Relaxed structures: P63/mmc Ti3Al(10-10) on P63/mmc Ti(10-10)

1 cell of Ti3Al(10-10) on 2 of Ti(10-10), with [0001] along [0001]; the film is strained by +2.1% and +0.3% in the plane and −1.0% along its normal. The learned potential PET-MAD placed the film on the substrate, for up to three pairs of terminations. DFT then relaxed up to 6 Å on each side of the interface, with the rest of the substrate held and the rest of the film rigid, and the same atoms of each slab alone.

The strained slab of P63/mmc Ti3Al(10-10) alone (6 Al and 18 Ti atoms), relaxed in r2SCAN+rVV10:
24
Lattice="0 4.6375 0 -5.86 0 0 0 0 25.92" pbc="T T F"
Ti -4.448 3.468 6.526
Ti -1.37 3.468 6.527
Al -2.909 1.15 7.139
Ti -5.838 1.149 7.295
Ti -2.91 3.47 8.808
Al -5.84 3.468 8.881
Ti -4.421 1.149 9.638
Ti -1.399 1.15 9.637
Ti -4.415 3.465 11.357
Ti -1.407 3.471 11.357
Al -5.841 1.147 12.137
Ti -2.912 1.15 12.141
Ti -5.84 3.467 13.781
Al -2.909 3.468 13.784
Ti -1.487 1.143 14.564
Ti -4.341 1.155 14.566
Ti -4.34 3.471 16.285
Ti -1.478 3.468 16.287
Al -2.911 1.149 17.013
Ti -5.84 1.152 17.078
Al -5.839 3.467 18.744
Ti -2.91 3.464 18.652
Ti -4.316 1.148 19.365
Ti -1.504 1.149 19.363

The interface (6 Al and 38 Ti atoms), relaxed in r2SCAN+rVV10:
44
Lattice="0 4.6375 0 -5.86 0 0 0 0 40.32" pbc="T T F"
Ti -2.942 3.482 7.447
Ti -0.012 3.482 7.447
Ti -4.405 1.16 8.248
Ti -1.475 1.16 8.248
Ti -4.401 3.482 9.835
Ti -1.471 3.482 9.835
Ti -2.934 1.164 10.652
Ti -0.004 1.164 10.652
Ti -2.93 3.478 12.341
Ti 0 3.478 12.341
Ti -4.395 1.159 13.187
Ti -1.465 1.159 13.187
Ti -4.403 3.475 14.873
Ti -1.473 3.475 14.903
Ti -5.846 1.156 15.706
Ti -2.956 1.156 15.706
Ti -5.858 3.472 17.423
Ti -2.956 3.472 17.422
Ti -1.476 1.153 18.137
Ti -4.405 1.152 18.246
Al -4.41 3.47 19.884
Ti -1.48 3.471 19.867
Ti -5.832 1.151 20.663
Ti -2.986 1.151 20.664
Ti -5.832 3.47 22.371
Ti -2.993 3.469 22.372
Al -4.413 1.15 23.162
Ti -1.483 1.15 23.159
Ti -4.411 3.469 24.801
Al -1.48 3.469 24.804
Ti -0.058 1.144 25.584
Ti -2.912 1.157 25.586
Ti -2.908 3.473 27.3
Ti -0.057 3.466 27.3
Al -1.482 1.149 28.08
Ti -4.413 1.151 28.084
Al -4.412 3.471 29.709
Ti -1.48 3.468 29.736
Ti -0.003 1.149 30.517
Ti -2.973 1.151 30.512
Ti -5.818 3.468 32.171
Ti -2.977 3.473 32.163
Ti -1.481 1.15 32.926
Al -4.408 1.151 32.967

The strained slab of P63/mmc Ti3Al(10-10) alone (6 Al and 18 Ti atoms), relaxed in r2SCAN+rVV10:
24
Lattice="0 4.6375 0 -5.86 0 0 0 0 26.88" pbc="T T F"
Al -4.425 3.464 6.894
Ti -1.495 3.463 6.886
Ti -2.972 1.145 7.693
Ti -0.019 1.146 7.694
Ti -5.858 3.465 9.378
Ti -2.989 3.464 9.378
Al -4.424 1.145 10.133
Ti -1.494 1.146 10.164
Ti -4.422 3.464 11.798
Al -1.491 3.465 11.801
Ti -0.069 1.14 12.581
Ti -2.923 1.152 12.583
Ti -2.918 3.468 14.297
Ti -0.067 3.461 14.297
Ti -4.424 1.147 15.081
Al -1.493 1.144 15.077
Al -4.423 3.466 16.706
Ti -1.491 3.463 16.733
Ti -2.983 1.147 17.509
Ti -0.014 1.144 17.514
Ti -5.829 3.463 19.168
Ti -2.988 3.468 19.16
Ti -1.492 1.146 19.923
Al -4.419 1.146 19.964
